Relaxed surfaces of Zn5O14N4H14 (C2/m)

Miller indices refer to the conventional cell with roughly a = 20.4 Å, b = 6.2 Å, c = 5.5 Å, beta = 92.5°. A slab's termination, or an adsorbate's site, needn't be the most stable one. Unless it was free, the lattice is the bulk crystal's, which may come from another functional.

A (100) slab (14 H, 4 N, 14 O and 5 Zn atoms), relaxed in r2SCAN+rVV10 with the first 21 atoms held:
37
Lattice="5.4836 0 0 0 6.0946 0 0 0 25.0817" pbc="T T F"
H 1.22 1.032 10.518
H 1.22 5.063 10.518
H 3.698 0 10.574
H 3 3.047 10.558
Zn 5.415 3.047 10.757
O 0.966 1.492 11.336
O 0.966 4.602 11.336
O 3.547 3.047 11.354
O 3.705 0 11.548
Zn 0 0 12.541
Zn 2.742 1.514 12.541
Zn 2.742 4.58 12.541
O 1.779 0 13.534
O 4.517 1.492 13.746
O 1.937 3.047 13.727
O 4.517 4.602 13.746
Zn 0.069 3.047 14.324
H 1.786 0 14.507
H 2.483 3.047 14.523
H 4.264 1.032 14.564
H 4.264 5.063 14.564
O 2.356 0 7.068
N 2.494 0 8.281
H 0.325 2.216 8.308
H 4.42 3.047 8.315
H 0.325 3.879 8.308
N 5.362 3.047 8.694
O 3.634 0 8.82
O 1.449 0 9.039
O 4.034 0 16.043
O 1.85 0 16.262
N 0.122 3.047 16.388
N 2.989 0 16.801
H 5.158 2.216 16.774
H 1.064 3.047 16.767
H 5.158 3.879 16.774
O 3.127 0 18.014

A (110) slab (28 H, 8 N, 28 O and 10 Zn atoms), relaxed in r2SCAN+rVV10 with the first 30 atoms held:
74
Lattice="5.4836 0 0 -0.4455 10.6741 0 0 0 25.7719" pbc="T T F"
O 1.491 10.407 10.791
H 4.707 7.305 10.875
H 2.038 9.644 11.018
Zn -0.377 9.835 10.961
N -0.297 7.913 11.533
O 0.966 2.469 11.598
H 0.658 7.557 11.64
H 1.22 3.384 11.806
O 2.443 7.079 11.782
Zn 2.742 1.308 11.921
N 2.525 5.882 12.138
O 4.517 0.159 12.286
O 1.461 5.225 12.334
O 3.641 5.353 12.296
H 4.707 7.765 12.417
H 3.698 3.625 12.811
H 3.818 10.181 12.961
O 3.705 2.692 13.089
Zn 0 1.74 13.372
O 1.779 0.788 13.656
H 1.22 3.973 13.784
H 1.341 10.529 13.934
H 0.331 6.389 14.327
O 1.397 8.8 14.449
O 3.577 8.929 14.411
O 0.966 3.321 14.459
N 2.513 8.271 14.606
Zn 2.742 2.172 14.824
H 4.264 0.096 14.939
O 2.595 7.075 14.963
H 4.045 1.877 6.952
O 3.931 0.962 7.218
O 1.219 9.9 7.741
Zn 0.032 0.127 7.804
H 1.238 2.41 7.904
H 1.205 8.986 8.066
O 1.029 1.804 8.623
Zn 2.789 0.414 8.869
N 2.478 6.678 8.943
O 1.409 7.314 8.931
O 3.59 7.256 8.885
O 2.455 5.417 9.026
H 3.804 8.983 9.086
H 4.371 5.011 9.296
H 0.549 5.109 9.333
O 4.027 9.913 9.318
H 2.965 2.7 9.845
N 5.213 4.68 9.773
Zn -0.101 2.698 9.976
O 3.561 1.974 10.073
H 5.163 5.075 10.711
O 4.463 1.019 15.177
N -0.105 6.224 15.233
H 4.411 6.555 15.178
H 3.134 4.625 15.615
O 3.613 3.823 15.862
Zn 0.064 4.338 15.877
H 0.38 6.824 15.898
H -0.201 9.243 16.237
O 1.839 1.457 16.699
H 2.335 0.645 16.868
Zn 5.385 0.95 16.924
N -0.363 9.629 17.168
Zn 2.754 3.069 17.524
H 4.268 9.159 17.503
O 1.104 4.073 17.554
O 2.483 8.56 17.647
O 3.398 6.586 17.737
N 2.388 7.302 17.749
H 0.426 9.284 17.719
H 1.236 5 17.86
O 1.235 6.801 17.855
O 4.419 2.227 18.068
H 5.074 2.912 18.288

A (010) slab (56 H, 16 N, 56 O and 20 Zn atoms), relaxed in r2SCAN+rVV10 with the first 64 atoms held:
148
Lattice="5.4836 0 0 -0.891 20.4597 0 0 0 27.1127" pbc="T T F"
H 4.707 6.047 11.228
H -0.115 14.413 11.228
Zn 0 0 12.033
O 3.705 0.993 12.033
H 3.698 1.967 12.033
O 1.461 3.637 12.033
O 3.641 3.77 12.033
N 2.525 4.322 12.033
O 2.443 5.571 12.033
H 0.658 6.07 12.033
N 5.187 6.441 12.033
H 2.038 8.247 12.033
Zn 5.107 8.446 12.033
O 1.491 9.043 12.033
O 3.101 11.416 12.033
Zn -0.514 12.013 12.033
H 2.555 12.212 12.033
N -0.594 14.018 12.033
H 3.934 14.39 12.033
O 2.149 14.889 12.033
N 2.068 16.137 12.033
O 0.951 16.689 12.033
O 3.132 16.823 12.033
H 0.895 18.493 12.033
O 0.888 19.466 12.033
H 4.707 6.047 12.837
H -0.115 14.413 12.837
H 1.22 2.023 13.065
H 3.373 18.437 13.065
Zn 2.742 0 13.547
O 0.966 1.205 13.525
O 3.626 19.255 13.525
O 4.072 9.025 13.588
Zn 2.296 10.23 13.566
O 0.521 11.435 13.588
H 3.818 8.207 14.048
H 0.774 12.253 14.048
H 0.331 4.183 14.275
H 4.262 16.277 14.275
O 3.547 1.187 15.08
Zn -0.069 1.783 15.08
H 3 1.982 15.08
N -0.149 3.789 15.08
H 4.38 4.16 15.08
O 2.595 4.659 15.08
N 2.513 5.907 15.08
O 1.397 6.459 15.08
O 3.577 6.593 15.08
H 1.341 8.263 15.08
O 1.333 9.236 15.08
Zn -0.446 10.23 15.08
O 3.259 11.223 15.08
H 3.252 12.196 15.08
O 1.015 13.867 15.08
O 3.196 14 15.08
N 2.079 14.552 15.08
O 1.998 15.801 15.08
H 0.213 16.3 15.08
N 4.741 16.671 15.08
H 1.592 18.477 15.08
Zn 4.661 18.676 15.08
O 1.046 19.273 15.08
H 0.331 4.183 15.885
H 4.262 16.277 15.885
H 1.227 1.709 6.628
H 3.365 18.75 6.628
O 1.208 1.123 7.387
O 3.385 19.337 7.387
Zn 2.742 0 7.728
O 2.659 4.604 8.839
O 1.934 15.856 8.839
Zn 0.128 1.819 8.894
H 4.517 4.192 8.935
H 0.693 4.337 8.909
O 1.156 9.308 8.949
O 3.436 11.151 8.949
H 3.899 16.123 8.909
H 0.075 16.268 8.935
Zn 4.465 18.641 8.894
O 3.708 1.23 8.958
H 3.206 2.054 9.021
H 1.137 8.343 8.977
H 3.455 12.116 8.977
H 1.387 18.405 9.021
O 0.885 19.229 8.958
N 2.624 5.839 9.141
N 1.969 14.62 9.141
N -0.086 3.767 9.245
O 1.527 6.408 9.245
Zn -0.446 10.23 9.25
O 3.066 14.052 9.245
N 4.678 16.693 9.245
O 3.704 6.441 9.33
O 0.888 14.019 9.33
H 3.79 8.125 10.02
H 0.802 12.334 10.02
H -0.077 3.891 10.258
Zn 2.296 10.23 10.341
H 4.669 16.569 10.258
O 1.056 1.189 10.497
O 3.99 8.951 10.507
O 0.603 11.509 10.507
O 3.536 19.271 10.497
Zn 2.742 0 10.573
H 1.291 2.003 10.979
H 3.301 18.457 10.979
H 3.747 8.227 16.133
H 0.846 12.232 16.133
Zn 2.296 10.23 16.539
O 1.048 1.279 16.606
O 3.982 9.041 16.616
O 0.611 11.419 16.616
O 3.544 19.181 16.606
Zn 2.742 0 16.771
H 5.115 6.339 16.855
H -0.522 14.121 16.855
H 1.248 2.105 17.092
H 3.345 18.355 17.092
O 1.334 3.789 17.783
O 3.259 16.671 17.783
Zn 0 0 17.863
O 3.512 3.822 17.868
N 5.124 6.463 17.867
N -0.531 13.996 17.867
O 1.081 16.638 17.868
N 2.414 4.391 17.972
N 2.179 16.069 17.972
H 3.901 1.887 18.136
H 1.833 8.176 18.092
H 2.76 12.284 18.092
H 0.692 18.573 18.136
O 3.882 0.921 18.164
H 4.345 5.893 18.204
H 0.521 6.038 18.178
Zn 4.91 8.411 18.219
O 1.33 9 18.155
O 3.262 11.46 18.155
Zn -0.318 12.048 18.219
H 4.072 14.422 18.178
H 0.248 14.567 18.204
O 0.711 19.538 18.164
O 2.379 5.626 18.273
O 2.214 14.834 18.273
Zn 2.296 10.23 19.385
O 3.83 9.107 19.725
O 0.762 11.353 19.725
H 3.811 8.521 20.485
H 0.782 11.939 20.485

A (111) slab (42 H, 12 N, 42 O and 15 Zn atoms), relaxed in r2SCAN+rVV10 with the first 41 atoms held:
111
Lattice="8.1984 0 0 1.9673 10.5007 0 0 0 26.2436" pbc="T T F"
H 6.976 4.681 10.941
H 1.467 4.647 10.974
O 8.593 9.278 11.125
H 5.472 8.902 11.331
O 3.638 1.522 11.608
Zn 5.393 2.759 11.609
O 7.149 3.997 11.61
H 7.282 7.118 11.887
O 4.161 6.742 12.092
H 1.121 0.872 12.243
H 3.81 0.838 12.276
O 0.756 1.739 12.46
H 4.199 4.975 12.459
Zn 2.434 2.991 12.608
O 3.36 8.697 12.554
O 4.204 4.026 12.673
N 7.559 6.935 12.847
N 3.414 7.467 12.776
H 8.478 7.361 12.935
Zn 7.613 4.968 13.242
H 6.92 7.457 13.455
O 6.384 9.962 13.487
H 5.345 1.149 13.621
O 5.857 1.973 13.553
O 1.262 4.466 13.636
H 1.774 5.29 13.568
O 2.703 6.977 13.702
H 2.166 9.482 13.734
Zn 7.705 1.471 13.947
H 8.807 9.579 14.254
N 9.725 10.004 14.342
N 5.672 9.473 14.413
O 2.916 2.413 14.516
Zn 4.685 3.448 14.581
O 5.726 8.243 14.635
H 2.92 1.464 14.73
O 6.363 4.7 14.729
H 3.309 5.601 14.913
H 5.998 5.567 14.946
O 4.925 10.198 15.097
H 10.003 9.822 15.302
H 7.361 0.103 7.418
O 7.332 1.065 7.4
H 3.116 2.197 7.629
O 2.417 2.875 7.691
H 4.487 0.157 7.896
Zn 0.739 1.994 7.92
H 2.913 6.272 7.939
O 4.32 0.958 8.404
O 8.192 5.867 8.447
O 7.193 7.777 8.628
Zn 6.049 1.931 8.714
H 7.805 4.195 8.679
O 7.693 3.233 8.822
N 3.152 5.993 8.885
N 7.269 6.57 8.902
H 4.101 6.31 9.079
Zn 3.021 3.992 9.182
H 5.433 4.261 9.483
H 2.521 6.518 9.504
O 1.286 1.02 9.642
O 4.884 3.467 9.587
H 0.743 0.208 9.716
O 6.389 6.044 9.668
O 2.038 9.074 9.699
H 5.916 8.578 9.779
Zn 3.185 0.554 9.965
H 4.325 8.658 10.234
N 5.239 9.087 10.358
N 9.436 8.568 10.524
O 6.572 1.451 10.586
Zn 8.318 2.542 10.673
O 1.826 3.78 10.746
O 9.485 7.337 10.746
H 6.596 0.498 10.808
Zn 1.677 3.686 15.49
O 8.15 2.495 15.573
O 3.46 4.897 15.57
H 2.732 7.756 15.875
O 8.412 7.899 16.146
H 8.326 1.817 16.248
H 5.989 1.97 16.238
H 8.797 6.025 16.391
H 4.132 8.396 16.391
O 7.75 9.947 16.429
O 5.378 2.683 16.474
O 8.824 5.068 16.555
Zn 6.946 4.196 16.748
N 3.345 7.819 16.686
N 7.663 8.727 16.711
Zn 3.942 5.954 17.182
O 5.812 5.691 17.368
H 2.823 8.338 17.397
O 0.642 0.419 17.486
Zn 3.985 1.936 17.494
O 2.252 2.683 17.454
H 6.298 6.52 17.5
H 1.622 1.943 17.573
O 6.815 8.35 17.559
Zn 1.28 4.326 18.304
H 6.286 10.054 18.281
N 7.983 0.045 18.351
O 7.751 3.625 18.533
O 9.844 9.348 18.63
O 2.875 5.249 18.704
N 4.377 0.469 18.751
H 7.671 2.684 18.756
O 7.257 0.904 18.908
H 5.361 0.541 19.038
H 2.92 5.782 19.499
H 3.798 0.438 19.583
